Relaxed structures: P-3m1 CaMg2N2(0001) on P42/mnm MgF2(100)

5 cells of CaMg2N2(0001) on 4 of MgF2(100), with [1-100] along [001]; the film is strained by +4.1% and −0.8% in the plane and −0.9% along its normal. The learned potential PET-MAD placed the film on the substrate, for up to three pairs of terminations. DFT then relaxed up to 6 Å on each side of the interface, with the rest of the substrate held and the rest of the film rigid, and the same atoms of each slab alone.

The strained slab of P-3m1 CaMg2N2(0001) alone (15 Ca, 30 Mg and 30 N atoms), relaxed in r2SCAN+rVV10:
75
Lattice="-6.0533 0 0 -3.0267 -9.1727 0 0 0 30.24" pbc="T T F"
Mg -4.372 -8.506 6.962
Mg -7.398 -6.671 6.962
Mg -4.372 -4.837 6.962
Mg -1.345 -3.002 6.962
Mg -4.371 -1.167 6.962
N -6.401 -8.505 7.551
N -3.374 -6.671 7.551
N -6.401 -4.836 7.551
N -3.374 -3.002 7.551
N -6.4 -1.167 7.551
Ca -8.374 -8.505 9.13
Ca -5.347 -6.67 9.13
Ca -2.32 -4.836 9.131
Ca -5.347 -3.001 9.13
Ca -2.32 -1.167 9.131
N -4.28 -8.505 10.735
N -7.307 -6.67 10.735
N -4.28 -4.836 10.736
N -1.254 -3.001 10.735
N -4.28 -1.167 10.736
Mg -6.324 -8.505 11.288
Mg -3.298 -6.67 11.288
Mg -6.324 -4.836 11.288
Mg -3.298 -3.001 11.288
Mg -6.324 -1.167 11.288
Mg -4.263 -8.505 12.961
Mg -7.29 -6.67 12.961
Mg -4.263 -4.836 12.961
Mg -1.236 -3.001 12.961
Mg -4.263 -1.167 12.961
N -6.312 -8.505 13.515
N -3.285 -6.67 13.515
N -6.312 -4.835 13.515
N -3.285 -3.001 13.515
N -6.312 -1.166 13.515
Ca -8.309 -8.505 15.12
Ca -5.282 -6.67 15.12
Ca -2.256 -4.836 15.12
Ca -5.282 -3.001 15.12
Ca -2.256 -1.167 15.12
N -4.254 -8.504 16.725
N -7.281 -6.669 16.725
N -4.254 -4.835 16.725
N -1.227 -3 16.725
N -4.254 -1.166 16.725
Mg -6.302 -8.504 17.279
Mg -3.275 -6.67 17.279
Mg -6.302 -4.835 17.279
Mg -3.275 -3 17.279
Mg -6.302 -1.166 17.279
Mg -4.237 -8.505 18.947
Mg -7.264 -6.67 18.947
Mg -4.237 -4.836 18.947
Mg -1.211 -3.001 18.947
Mg -4.237 -1.167 18.947
N -6.284 -8.506 19.487
N -3.258 -6.671 19.487
N -6.284 -4.837 19.487
N -3.258 -3.002 19.487
N -6.284 -1.167 19.487
Ca -8.238 -8.501 21.102
Ca -5.211 -6.666 21.102
Ca -2.184 -4.832 21.102
Ca -5.211 -2.997 21.102
Ca -2.184 -1.163 21.102
N -4.16 -8.503 22.696
N -7.186 -6.668 22.696
N -4.16 -4.834 22.696
N -1.133 -2.999 22.696
N -4.16 -1.165 22.696
Mg -6.192 -8.502 23.274
Mg -3.166 -6.668 23.274
Mg -6.192 -4.833 23.274
Mg -3.166 -2.999 23.274
Mg -6.192 -1.164 23.274
